Relaxed structures from a DFT study of these cases:
- bis(cyclopentadienyl)dimethylhafnium adsorbed on a full inhibitor layer of bis(dimethylamino)dimethylsilane (bound by SiMe2(NMe2)2 → SiC4H12N* + C2H6N*; 1.3 per nm²) on bare W(110)
- the reaction [C2H6N]* + HfCp2Me2 → Me* + [C2H6N]Hf(C5H5)2Me (HfCp2Me2 = bis(cyclopentadienyl)dimethylhafnium) at a full inhibitor layer of bis(dimethylamino)dimethylsilane (bound by SiMe2(NMe2)2 → SiC4H12N* + C2H6N*; 1.3 per nm²) on bare W(110)
- the reaction HfCp2Me2 → Hf(C5H5)2Me* + Me* (HfCp2Me2 = bis(cyclopentadienyl)dimethylhafnium) at a full inhibitor layer of bis(dimethylamino)dimethylsilane (bound by SiMe2(NMe2)2 → SiC4H12N* + C2H6N*; 1.3 per nm²) on bare W(110)
- bis(cyclopentadienyl)dimethylhafnium adsorbed on a full inhibitor layer of bis(dimethylamino)dimethylsilane (bound by SiMe2(NMe2)2 → SiC4H12N* + C2H6N*; 1.3 per nm²), less one molecule per cell, on bare W(110)
- the reaction HfCp2Me2 → Hf(C5H5)2Me* + Me* (HfCp2Me2 = bis(cyclopentadienyl)dimethylhafnium) at a full inhibitor layer of bis(dimethylamino)dimethylsilane (bound by SiMe2(NMe2)2 → SiC4H12N* + C2H6N*; 1.3 per nm²), less one molecule per cell, on bare W(110)

They can include metastable forms and reference structures, such as a clean host or a free molecule. Learned potentials proposed many of the starting structures, and made any amorphous part.

A slab (C24H52HfN4Si2W84), relaxed in r2SCAN+rVV10 with the first 42 atoms held:
167
Lattice="12.9382 0 0 -5.9863 11.47 0 0 0 30" pbc="T T F"
W 3.862 0.273 6
W 11.586 0.819 6
W 6.373 1.365 6
W 1.159 1.912 6
W 8.883 2.458 6
W 3.669 3.004 6
W -1.545 3.55 6
W 6.179 4.096 6
W 0.965 4.643 6
W 8.69 5.189 6
W 3.476 5.735 6
W -1.738 6.281 6
W 5.986 6.827 6
W 0.772 7.374 6
W 8.497 7.92 6
W 3.283 8.466 6
W -1.931 9.012 6
W 5.793 9.558 6
W 0.579 10.104 6
W -4.635 10.651 6
W 3.09 11.197 6
W 0 0 8.235
W 7.724 0.546 8.235
W 2.51 1.092 8.235
W 10.235 1.639 8.235
W 5.021 2.185 8.235
W -0.193 2.731 8.235
W 7.531 3.277 8.235
W 2.317 3.823 8.235
W 10.042 4.37 8.235
W 4.828 4.916 8.235
W -0.386 5.462 8.235
W 7.338 6.008 8.235
W 2.124 6.554 8.235
W -3.09 7.101 8.235
W 4.635 7.647 8.235
W -0.579 8.193 8.235
W 7.145 8.739 8.235
W 1.931 9.285 8.235
W -3.283 9.832 8.235
W 4.441 10.378 8.235
W -0.772 10.924 8.235
W 3.87 0.27 10.452
W 11.576 0.8 10.474
W 6.376 1.377 10.49
W 1.153 1.934 10.467
W 8.876 2.444 10.475
W 3.667 2.991 10.48
W -1.542 3.55 10.456
W 6.185 4.107 10.489
W 0.97 4.646 10.476
W 8.685 5.192 10.493
W 3.468 5.716 10.477
W -1.731 6.281 10.458
W 5.993 6.843 10.473
W 0.777 7.379 10.464
W 8.489 7.909 10.48
W 3.3 8.475 10.472
W -1.93 9.008 10.459
W 5.786 9.563 10.463
W 0.58 10.12 10.467
W -4.642 10.651 10.467
W 3.077 11.19 10.485
W 10.251 1.62 12.588
W -0.196 2.715 12.596
W 10.081 4.371 12.591
W 4.8 4.929 12.591
W -0.396 5.485 12.609
W 2.101 6.582 12.614
W 4.634 7.626 12.601
W -0.596 8.199 12.623
W 7.196 8.726 12.647
W -3.253 9.886 12.606
W -0.776 10.93 12.594
W -5.964 11.453 12.618
W 7.733 0.57 12.746
W 2.494 1.108 12.66
W 5.008 2.21 12.669
W 7.507 3.291 12.694
W -3.082 7.137 12.664
W 1.914 9.289 12.652
W 2.286 3.842 12.815
W 7.383 6.002 12.781
W 4.467 10.365 12.773
C 8.15 7.424 14.409
N 7.7 4.495 14.482
H 9.896 4.61 14.631
H 7.792 8.492 14.607
H 7.682 1.464 14.745
H -3.693 7.505 14.696
Si 2.512 10.376 14.867
Si 2.836 2.031 14.991
H 5.409 2.202 15.127
H 0.148 3.021 15.123
N 2.148 3.764 15.084
H 5.687 4.387 15.051
N 4.349 10.369 15.062
C 8.961 4.493 15.229
H 10.655 0.98 15.319
H 7.714 6.877 15.251
H 4.366 8.255 15.267
H 0.321 4.772 15.386
C 7.882 0.616 15.453
C 6.663 4.499 15.518
H 3.923 4.829 15.511
H -1.938 8.723 15.534
C 0.767 3.794 15.598
H 5.918 9.062 15.563
H 6.07 11.423 15.629
H 2.438 5.757 15.692
C 4.84 9.138 15.71
C 10.972 0.028 15.753
C 4.551 2.008 15.788
H 9.067 3.565 15.804
H -1.457 6.539 15.811
C 2.894 4.773 15.851
H 9.025 5.342 15.922
H 6.941 0.455 15.979
H 4.674 0.981 16.145
H 8.615 1.04 16.145
H 0.786 1.069 16.134
H 6.68 5.441 16.087
H 6.812 3.676 16.229
H 2.165 8.242 16.172
H 0.766 9.307 16.221
H 2.209 0.05 16.288
C 1.859 1.084 16.313
C 1.857 9.282 16.271
H 4.645 2.684 16.643
C -2.148 8.906 16.6
H 0.753 3.615 16.682
H -2.994 9.59 16.653
H 10.736 0.014 16.827
H 7.91 8.857 16.84
H 4.624 9.154 16.786
H 2.871 4.537 16.924
C -1.429 6.673 16.905
H -1.27 9.439 17.003
H -0.394 6.96 17.159
H 2.174 9.664 17.249
H 2.05 1.493 17.313
N -2.409 7.669 17.309
H -1.638 5.701 17.357
C 7.82 8.783 17.912
H 8.13 5.19 17.957
H 6.535 6.989 18.178
C 7.105 7.794 18.614
H -3.865 10.481 18.632
H 9.591 4.556 18.717
C 8.78 5.285 18.83
C -4.485 9.626 18.856
Hf -3.376 7.388 19.112
H -0.293 8.049 19.315
H -0.863 5.44 19.563
H 8.188 4.959 19.694
C -1.019 7.616 19.987
C 7.283 8.028 20
C -1.321 6.246 20.114
C 8.101 9.167 20.146
H 6.876 7.427 20.8
C -1.871 8.332 20.86
H -1.881 9.403 20.996
C -2.345 6.108 21.084
H -4.523 9.607 21.08
H 10.14 5.18 21.395
C -2.675 7.39 21.555
H -3.426 7.619 22.295

A slab (C11H33N3Si2W84), relaxed in r2SCAN+rVV10 with the first 42 atoms held:
133
Lattice="12.9382 0 0 -5.9863 11.47 0 0 0 30" pbc="T T F"
W 3.862 0.273 6
W 11.586 0.819 6
W 6.373 1.365 6
W 1.159 1.912 6
W 8.883 2.458 6
W 3.669 3.004 6
W -1.545 3.55 6
W 6.179 4.096 6
W 0.965 4.643 6
W 8.69 5.189 6
W 3.476 5.735 6
W -1.738 6.281 6
W 5.986 6.827 6
W 0.772 7.374 6
W 8.497 7.92 6
W 3.283 8.466 6
W -1.931 9.012 6
W 5.793 9.558 6
W 0.579 10.104 6
W -4.635 10.651 6
W 3.09 11.197 6
W 0 0 8.235
W 7.724 0.546 8.235
W 2.51 1.092 8.235
W 10.235 1.639 8.235
W 5.021 2.185 8.235
W -0.193 2.731 8.235
W 7.531 3.277 8.235
W 2.317 3.823 8.235
W 10.042 4.37 8.235
W 4.828 4.916 8.235
W -0.386 5.462 8.235
W 7.338 6.008 8.235
W 2.124 6.554 8.235
W -3.09 7.101 8.235
W 4.635 7.647 8.235
W -0.579 8.193 8.235
W 7.145 8.739 8.235
W 1.931 9.285 8.235
W -3.283 9.832 8.235
W 4.441 10.378 8.235
W -0.772 10.924 8.235
W 3.87 0.269 10.451
W 11.575 0.8 10.473
W 6.376 1.377 10.49
W 1.152 1.934 10.464
W 8.875 2.444 10.474
W 3.667 2.99 10.479
W -1.543 3.55 10.456
W 6.185 4.107 10.49
W 0.97 4.645 10.474
W 8.685 5.193 10.494
W 3.468 5.715 10.477
W -1.73 6.282 10.46
W 5.993 6.842 10.474
W 0.778 7.378 10.463
W 8.49 7.908 10.482
W 3.3 8.474 10.471
W -1.93 9.007 10.46
W 5.785 9.563 10.463
W 0.58 10.12 10.467
W -4.644 10.65 10.464
W 3.078 11.189 10.484
W 2.494 1.102 12.649
W 10.249 1.621 12.587
W -0.197 2.715 12.597
W 10.082 4.37 12.591
W 4.799 4.928 12.59
W -0.397 5.485 12.609
W 2.102 6.58 12.612
W 4.635 7.625 12.601
W -0.595 8.2 12.626
W 7.195 8.725 12.648
W -3.254 9.885 12.606
W -0.777 10.928 12.595
W -5.965 11.453 12.614
W 7.73 0.571 12.746
W 5.005 2.21 12.675
W 7.506 3.296 12.694
W -3.08 7.139 12.672
W 1.913 9.289 12.65
W 2.285 3.838 12.811
W 7.384 6.005 12.784
W 4.464 10.365 12.773
C 8.156 7.436 14.417
N 7.69 4.5 14.49
H 9.865 4.715 14.64
H 7.788 8.496 14.627
H 7.659 1.474 14.719
H -3.684 7.531 14.693
Si 2.499 10.386 14.861
Si 2.86 2.005 14.976
H 5.439 2.219 15.077
H 0.163 2.939 15.105
N 2.145 3.726 15.078
H 5.676 4.407 15.064
N 4.336 10.378 15.064
C 8.952 4.475 15.233
H 7.723 6.872 15.248
H 10.643 0.99 15.303
H 4.355 8.266 15.278
C 7.879 0.635 15.433
H 0.295 4.691 15.39
C 6.655 4.499 15.527
H 3.899 4.823 15.51
C 0.763 3.721 15.59
H 5.905 9.074 15.589
H 6.056 11.438 15.626
C 10.957 0.042 15.746
C 4.586 2.015 15.744
H 9.104 3.505 15.718
H 2.396 5.718 15.703
C 4.823 9.151 15.723
C 2.873 4.743 15.853
H 6.949 0.48 15.979
H 8.977 5.258 16.005
H 0.857 0.969 16.129
H 4.728 0.993 16.107
H 8.623 1.07 16.105
H 6.686 5.43 16.113
H 6.794 3.66 16.222
H 2.096 8.259 16.162
H 0.73 9.367 16.231
H 2.322 0.011 16.309
C 1.928 1.03 16.31
C 1.821 9.308 16.266
H 4.676 2.7 16.592
H 0.752 3.526 16.671
H 10.716 0.039 16.819
H 4.589 9.17 16.795
H 2.858 4.498 16.924
H 2.16 9.675 17.242
H 2.099 1.465 17.303

A molecule (C13H19HfN), relaxed in r2SCAN+rVV10:
34
C13H19HfN
C 1.095 0.955 -2.57
N 0.151 0.257 -1.725
C -0.874 -0.319 -2.582
H 1.876 1.446 -1.996
H 1.579 0.268 -3.281
H 0.591 1.726 -3.172
H -1.423 0.456 -3.141
H -1.594 -0.907 -2.017
H -0.421 -0.994 -3.322
Hf 0.001 -0.084 0.302
C -2.529 -0.451 0.37
C -2.076 -0.652 1.699
C -1.599 0.578 2.184
C -1.711 1.535 1.143
C -2.317 0.897 0.033
H -2.958 -1.211 -0.264
H -2.096 -1.587 2.237
H -1.182 0.754 3.163
H -1.429 2.575 1.199
H -2.538 1.36 -0.916
C 2.005 1.403 0.564
C 1.435 1.285 1.849
C 1.568 -0.059 2.266
C 2.242 -0.768 1.245
C 2.508 0.13 0.192
H 2.05 2.309 -0.02
H 0.967 2.081 2.407
H 1.212 -0.476 3.196
H 2.484 -1.817 1.26
H 2.987 -0.119 -0.741
C -0.002 -2.339 0.143
H 0.033 -2.86 1.105
H 0.863 -2.677 -0.437
H -0.897 -2.698 -0.375

A slab (C18H34HfN2SiW84), relaxed in r2SCAN+rVV10 with the first 42 atoms held:
140
Lattice="12.9382 0 0 -5.9863 11.47 0 0 0 27.5" pbc="T T F"
W 3.862 0.273 6
W 11.586 0.819 6
W 6.373 1.365 6
W 1.159 1.912 6
W 8.883 2.458 6
W 3.669 3.004 6
W -1.545 3.55 6
W 6.179 4.096 6
W 0.965 4.643 6
W 8.69 5.189 6
W 3.476 5.735 6
W -1.738 6.281 6
W 5.986 6.827 6
W 0.772 7.374 6
W 8.497 7.92 6
W 3.283 8.466 6
W -1.931 9.012 6
W 5.793 9.558 6
W 0.579 10.104 6
W -4.635 10.651 6
W 3.09 11.197 6
W 0 0 8.235
W 7.724 0.546 8.235
W 2.51 1.092 8.235
W 10.235 1.639 8.235
W 5.021 2.185 8.235
W -0.193 2.731 8.235
W 7.531 3.277 8.235
W 2.317 3.823 8.235
W 10.042 4.37 8.235
W 4.828 4.916 8.235
W -0.386 5.462 8.235
W 7.338 6.008 8.235
W 2.124 6.554 8.235
W -3.09 7.101 8.235
W 4.635 7.647 8.235
W -0.579 8.193 8.235
W 7.145 8.739 8.235
W 1.931 9.285 8.235
W -3.283 9.832 8.235
W 4.441 10.378 8.235
W -0.772 10.924 8.235
W 3.676 2.995 10.446
W -1.738 6.289 10.447
W 3.857 0.271 10.472
W 11.574 0.8 10.473
W 6.383 1.373 10.483
W 1.165 1.925 10.475
W 8.879 2.439 10.471
W -1.532 3.563 10.47
W 6.188 4.109 10.479
W 0.97 4.654 10.48
W 8.686 5.183 10.477
W 3.464 5.721 10.483
W 5.99 6.839 10.463
W 0.769 7.373 10.474
W 8.491 7.913 10.482
W 3.291 8.467 10.481
W -1.926 9.014 10.471
W 5.791 9.56 10.47
W 0.579 10.122 10.467
W -4.638 10.648 10.471
W 3.083 11.19 10.493
W 2.523 1.082 12.621
W 10.242 1.661 12.593
W 4.998 2.192 12.604
W -0.19 2.678 12.626
W 10.059 4.376 12.574
W 4.816 4.911 12.564
W -3.083 7.098 12.613
W 4.669 7.654 12.602
W -0.593 8.225 12.6
W 7.157 8.716 12.638
W -3.296 9.817 12.643
W -0.78 10.929 12.617
W -5.956 11.463 12.615
W 7.487 3.309 12.7
W -0.39 5.483 12.717
W 7.38 6.01 12.729
W 2.135 6.597 12.74
W 1.925 9.297 12.657
W 7.715 0.594 12.751
W 2.326 3.798 12.756
W 4.47 10.394 12.79
C 0.555 3.921 14.525
N 7.39 4.645 14.473
H 7.579 1.502 14.72
H 5.258 4.583 14.771
C 0.755 6.272 14.833
H 0.126 2.961 14.871
C 2.017 4.198 14.861
H 9.489 4.653 14.862
C -0.217 5.167 14.872
C 2.122 5.706 14.872
Si 2.53 10.446 14.856
N 4.369 10.51 15.065
H 10.555 1.145 15.249
H 0.522 7.259 15.207
C 6.203 4.617 15.343
H -1.22 5.211 15.266
H 4.496 8.41 15.343
C 7.811 0.661 15.427
C 8.531 4.687 15.402
H 2.944 6.203 15.369
H 12.021 0.222 15.592
H 2.579 3.572 15.552
H 6.008 9.294 15.597
C 10.932 0.228 15.712
C 4.926 9.328 15.754
H 6.866 0.457 15.935
H 6.192 3.716 15.973
H 6.171 5.506 15.986
H 8.532 5.615 15.991
H 8.517 1.115 16.127
H 8.5 3.827 16.085
H 2.279 8.341 16.248
H 0.829 9.362 16.271
C 1.922 9.37 16.298
H 1.253 2.006 16.65
H 10.693 0.239 16.785
H 4.712 9.372 16.829
H -1.343 7.081 16.85
Hf 0.922 4.835 16.956
H 3.787 4.755 17.045
H 2.237 9.802 17.255
H -0.33 2.303 17.375
C 0.715 2.637 17.366
C -0.879 6.483 17.622
H -2.155 4.655 17.67
C 3.018 5.122 17.734
H 3.266 6.163 17.972
C -1.308 5.206 18.054
H 0.859 7.727 18.238
H 1.117 2.408 18.361
C 0.279 6.824 18.353
H 3.131 4.557 18.667
C -0.431 4.773 19.077
C 0.551 5.768 19.258
H -0.494 3.836 19.606
H 1.373 5.732 19.954

A slab (C18H34HfN2SiW84), relaxed in r2SCAN+rVV10 with the first 42 atoms held:
140
Lattice="12.9382 0 0 -5.9863 11.47 0 0 0 27.5" pbc="T T F"
W 3.862 0.273 6
W 11.586 0.819 6
W 6.373 1.365 6
W 1.159 1.912 6
W 8.883 2.458 6
W 3.669 3.004 6
W -1.545 3.55 6
W 6.179 4.096 6
W 0.965 4.643 6
W 8.69 5.189 6
W 3.476 5.735 6
W -1.738 6.281 6
W 5.986 6.827 6
W 0.772 7.374 6
W 8.497 7.92 6
W 3.283 8.466 6
W -1.931 9.012 6
W 5.793 9.558 6
W 0.579 10.104 6
W -4.635 10.651 6
W 3.09 11.197 6
W 0 0 8.235
W 7.724 0.546 8.235
W 2.51 1.092 8.235
W 10.235 1.639 8.235
W 5.021 2.185 8.235
W -0.193 2.731 8.235
W 7.531 3.277 8.235
W 2.317 3.823 8.235
W 10.042 4.37 8.235
W 4.828 4.916 8.235
W -0.386 5.462 8.235
W 7.338 6.008 8.235
W 2.124 6.554 8.235
W -3.09 7.101 8.235
W 4.635 7.647 8.235
W -0.579 8.193 8.235
W 7.145 8.739 8.235
W 1.931 9.285 8.235
W -3.283 9.832 8.235
W 4.441 10.378 8.235
W -0.772 10.924 8.235
W 3.856 0.273 10.476
W 11.581 0.81 10.485
W 6.383 1.374 10.486
W 1.158 1.917 10.477
W 8.88 2.442 10.479
W 3.676 3.001 10.46
W -1.545 3.547 10.467
W 6.188 4.104 10.481
W 0.965 4.639 10.476
W 8.684 5.181 10.481
W 3.47 5.724 10.471
W -1.736 6.284 10.459
W 5.987 6.832 10.47
W 0.779 7.382 10.453
W 8.489 7.909 10.481
W 3.298 8.478 10.471
W -1.932 9.014 10.467
W 5.791 9.557 10.471
W 0.573 10.122 10.468
W -4.641 10.646 10.465
W 3.083 11.195 10.489
W 2.522 1.068 12.615
W 10.261 1.642 12.61
W 4.992 2.193 12.622
W 10.083 4.368 12.6
W 4.772 4.908 12.6
W -0.399 5.511 12.586
W 2.105 6.579 12.623
W -3.088 7.102 12.631
W 4.638 7.634 12.603
W -0.592 8.216 12.63
W 7.16 8.711 12.631
W 1.901 9.28 12.639
W -3.293 9.813 12.644
W -0.78 10.926 12.624
W -5.959 11.453 12.622
W 7.725 0.585 12.749
W -0.164 2.697 12.691
W 7.492 3.307 12.703
W 2.276 3.837 12.694
W 7.381 5.999 12.729
W 4.466 10.381 12.774
N 7.476 4.645 14.478
H 7.657 1.468 14.745
H 1.654 4.302 14.713
C 1.094 3.335 14.802
H -0.02 3.385 14.761
H 9.606 4.703 14.8
H 5.375 4.585 14.854
Si 2.477 10.368 14.858
N 4.32 10.333 15.048
H 1.572 2.434 15.197
H 4.344 8.218 15.219
H 10.598 0.929 15.32
C 7.845 0.612 15.445
C 6.33 4.609 15.397
C 8.653 4.681 15.357
H 5.899 9.018 15.522
H 0.723 6.581 15.613
H 6.035 11.4 15.603
H -0.873 5.841 15.691
H 3.251 5.887 15.748
C 4.819 9.094 15.675
C 4.95 11.453 15.745
H 6.891 0.448 15.951
H 11.176 2.88 16.003
H 3.764 3.288 16.028
H 6.351 3.705 16.023
H 8.668 3.802 16.016
H 6.326 5.493 16.048
H 8.656 5.593 15.971
H 8.568 1.027 16.154
H 2.15 8.259 16.189
C 0.022 6.074 16.288
H 0.743 9.312 16.257
C 1.834 9.296 16.284
C 3.122 5.319 16.663
C 3.392 3.939 16.808
H 4.597 9.089 16.751
H 4.72 11.429 16.821
C -1.293 3 16.971
Hf 0.906 4.175 17.024
H -0.288 6.816 17.032
H -0.001 1.186 17.152
H 2.172 9.693 17.25
C -0.362 2.112 17.573
H -2.097 4.956 17.653
C -1.465 4.101 17.836
C 2.605 5.797 17.889
C 3.034 3.557 18.121
H 2.286 6.809 18.087
H 3.126 2.565 18.538
C 0.031 2.666 18.808
C 2.549 4.71 18.792
C -0.633 3.908 18.964
H 0.735 2.232 19.502
H -0.536 4.581 19.802
H 2.207 4.751 19.815

A slab (C18H34HfN2SiW84), relaxed in r2SCAN+rVV10 with the first 42 atoms held:
140
Lattice="12.9382 0 0 -5.9863 11.47 0 0 0 27.5" pbc="T T F"
W 3.862 0.273 6
W 11.586 0.819 6
W 6.373 1.365 6
W 1.159 1.912 6
W 8.883 2.458 6
W 3.669 3.004 6
W -1.545 3.55 6
W 6.179 4.096 6
W 0.965 4.643 6
W 8.69 5.189 6
W 3.476 5.735 6
W -1.738 6.281 6
W 5.986 6.827 6
W 0.772 7.374 6
W 8.497 7.92 6
W 3.283 8.466 6
W -1.931 9.012 6
W 5.793 9.558 6
W 0.579 10.104 6
W -4.635 10.651 6
W 3.09 11.197 6
W 0 0 8.235
W 7.724 0.546 8.235
W 2.51 1.092 8.235
W 10.235 1.639 8.235
W 5.021 2.185 8.235
W -0.193 2.731 8.235
W 7.531 3.277 8.235
W 2.317 3.823 8.235
W 10.042 4.37 8.235
W 4.828 4.916 8.235
W -0.386 5.462 8.235
W 7.338 6.008 8.235
W 2.124 6.554 8.235
W -3.09 7.101 8.235
W 4.635 7.647 8.235
W -0.579 8.193 8.235
W 7.145 8.739 8.235
W 1.931 9.285 8.235
W -3.283 9.832 8.235
W 4.441 10.378 8.235
W -0.772 10.924 8.235
W 3.674 2.999 10.45
W -1.737 6.289 10.448
W 3.856 0.272 10.472
W 11.572 0.799 10.471
W 6.381 1.373 10.484
W 1.166 1.926 10.476
W 8.878 2.44 10.471
W -1.532 3.564 10.469
W 6.188 4.109 10.48
W 0.971 4.654 10.48
W 8.686 5.184 10.478
W 3.466 5.722 10.481
W 5.991 6.841 10.461
W 0.77 7.371 10.475
W 8.491 7.913 10.482
W 3.29 8.468 10.48
W -1.926 9.013 10.471
W 5.791 9.56 10.471
W 0.579 10.121 10.467
W -4.638 10.648 10.47
W 3.083 11.19 10.493
W 2.521 1.075 12.619
W 10.237 1.661 12.593
W 4.998 2.191 12.606
W -0.2 2.675 12.617
W 10.059 4.38 12.574
W 4.82 4.912 12.559
W -3.081 7.1 12.614
W 4.667 7.655 12.601
W -0.594 8.226 12.597
W 7.156 8.718 12.638
W -3.295 9.816 12.644
W -0.779 10.929 12.619
W -5.958 11.462 12.613
W 7.714 0.593 12.749
W 7.489 3.309 12.701
W -0.389 5.479 12.729
W 7.378 6.01 12.729
W 2.136 6.584 12.729
W 1.923 9.297 12.657
W 2.325 3.804 12.768
W 4.469 10.393 12.791
C 0.517 3.871 14.533
N 7.412 4.643 14.475
H 7.565 1.492 14.731
H 5.291 4.555 14.793
H 9.519 4.672 14.84
C 2.202 5.523 14.83
C 0.877 6.201 14.82
H 0.023 2.931 14.852
C 1.982 4.038 14.882
C -0.178 5.164 14.875
Si 2.535 10.447 14.857
N 4.375 10.525 15.063
H 10.536 1.165 15.238
H 0.727 7.194 15.216
H -1.161 5.277 15.305
H 3.072 5.967 15.292
C 7.802 0.651 15.436
C 6.236 4.607 15.36
C 8.565 4.69 15.389
H 4.53 8.429 15.352
H 2.528 3.371 15.542
H 12.015 0.26 15.577
H 6.03 9.334 15.597
C 10.926 0.253 15.702
C 4.948 9.354 15.757
H 6.858 0.436 15.941
H 6.246 3.711 15.997
H 6.202 5.5 15.997
H 8.563 5.615 15.981
H 8.501 1.108 16.141
H 8.551 3.826 16.068
H 2.338 8.336 16.24
H 0.855 9.311 16.266
C 1.947 9.352 16.293
H 1.085 1.947 16.69
H 10.692 0.266 16.776
H 4.737 9.402 16.833
H -1.096 7.252 16.857
H 3.788 4.534 17.031
Hf 0.931 4.793 16.961
H 2.249 9.791 17.252
H -0.486 2.357 17.385
C 0.579 2.619 17.392
H -2.166 4.911 17.621
C -0.709 6.599 17.628
C 3.048 4.968 17.712
H 3.364 5.997 17.924
C -1.273 5.365 18.029
H 1.13 7.652 18.298
H 0.947 2.373 18.395
C 0.461 6.81 18.387
H 3.129 4.422 18.66
C -0.465 4.828 19.057
C 0.609 5.717 19.275
H -0.631 3.894 19.568
H 1.411 5.585 19.983

A slab (C18H34HfN2SiW84), relaxed in r2SCAN+rVV10 with the first 42 atoms held:
140
Lattice="12.9382 0 0 -5.9863 11.47 0 0 0 27.5" pbc="T T F"
W 3.862 0.273 6
W 11.586 0.819 6
W 6.373 1.365 6
W 1.159 1.912 6
W 8.883 2.458 6
W 3.669 3.004 6
W -1.545 3.55 6
W 6.179 4.096 6
W 0.965 4.643 6
W 8.69 5.189 6
W 3.476 5.735 6
W -1.738 6.281 6
W 5.986 6.827 6
W 0.772 7.374 6
W 8.497 7.92 6
W 3.283 8.466 6
W -1.931 9.012 6
W 5.793 9.558 6
W 0.579 10.104 6
W -4.635 10.651 6
W 3.09 11.197 6
W 0 0 8.235
W 7.724 0.546 8.235
W 2.51 1.092 8.235
W 10.235 1.639 8.235
W 5.021 2.185 8.235
W -0.193 2.731 8.235
W 7.531 3.277 8.235
W 2.317 3.823 8.235
W 10.042 4.37 8.235
W 4.828 4.916 8.235
W -0.386 5.462 8.235
W 7.338 6.008 8.235
W 2.124 6.554 8.235
W -3.09 7.101 8.235
W 4.635 7.647 8.235
W -0.579 8.193 8.235
W 7.145 8.739 8.235
W 1.931 9.285 8.235
W -3.283 9.832 8.235
W 4.441 10.378 8.235
W -0.772 10.924 8.235
W -1.733 6.286 10.449
W 0.773 7.371 10.447
W 0.573 10.114 10.443
W 3.865 0.272 10.465
W 11.592 0.811 10.519
W 6.387 1.37 10.479
W 1.173 1.914 10.479
W 8.882 2.434 10.48
W 3.663 2.986 10.473
W -1.548 3.543 10.464
W 6.187 4.109 10.476
W 0.956 4.62 10.478
W 8.686 5.185 10.478
W 3.467 5.719 10.468
W 5.986 6.837 10.466
W 8.481 7.912 10.474
W 3.304 8.474 10.458
W -1.935 9.017 10.462
W 5.784 9.568 10.486
W -4.641 10.663 10.486
W 3.099 11.202 10.508
W 10.066 4.398 12.547
W 5.062 2.222 12.612
W 4.803 4.914 12.576
W -0.399 5.505 12.586
W 2.083 6.6 12.582
W -3.088 7.11 12.633
W 4.621 7.645 12.609
W -0.617 8.219 12.632
W 7.149 8.697 12.63
W 1.857 9.284 12.571
W -3.324 9.774 12.618
W -0.82 10.922 12.612
W 7.746 0.577 12.733
W 2.525 1.108 12.74
W 10.272 1.617 12.692
W -0.214 2.724 12.74
W 7.505 3.309 12.696
W 7.377 5.998 12.724
W -5.957 11.434 12.679
W 2.257 3.802 12.775
W 4.449 10.375 12.818
C 4.443 0.853 14.276
H 2.729 4.94 14.307
N 7.485 4.659 14.473
H 3.377 0.919 14.673
H 7.582 1.388 14.686
H 10.703 1.966 14.749
C -1.266 2.574 14.734
H -1.138 11.374 14.717
H 4.974 1.687 14.795
H 5.386 4.628 14.846
H 9.597 4.823 14.769
H 3.758 7.832 14.835
Si 2.154 10.2 14.853
H -1.572 3.562 15.083
C 2.238 4.23 15.111
N 3.945 9.93 15.167
H -3.514 10.493 15.206
H 6.777 10.673 15.201
Hf 1.174 2.042 15.311
C 8.666 4.689 15.345
H 0.194 5.089 15.344
C 7.725 0.526 15.401
C 6.34 4.624 15.39
H 5.337 8.376 15.5
C 4.255 8.534 15.529
H -0.87 2.106 15.7
C 1.021 4.545 15.781
H 6.777 0.47 15.944
H 4.063 3.199 15.88
H 8.742 3.764 15.932
C -4.096 11.089 15.895
C -5.503 11.187 15.898
H 10.545 0.303 15.983
H 6.352 3.711 16.006
H 8.632 5.549 16.028
H 8.492 0.913 16.074
C 3.059 3.545 16.063
H 6.35 5.498 16.055
H 1.414 8.144 16.097
H 0.188 9.402 16.111
C 1.262 9.218 16.212
C 4.415 10.742 16.296
H 3.882 8.287 16.532
H 5.351 10.342 16.668
C 2.393 0.337 17
C 0.12 0.494 17.041
C 1.073 4.014 17.083
H 3.696 10.714 17.127
H 1.569 9.519 17.221
H 3.437 0.455 17.255
C 2.356 3.449 17.269
H 12.067 0.72 17.394
C 1.293 0.843 17.721
H 0.287 4.07 17.823
H 2.726 2.99 18.171
H 1.327 1.42 18.63
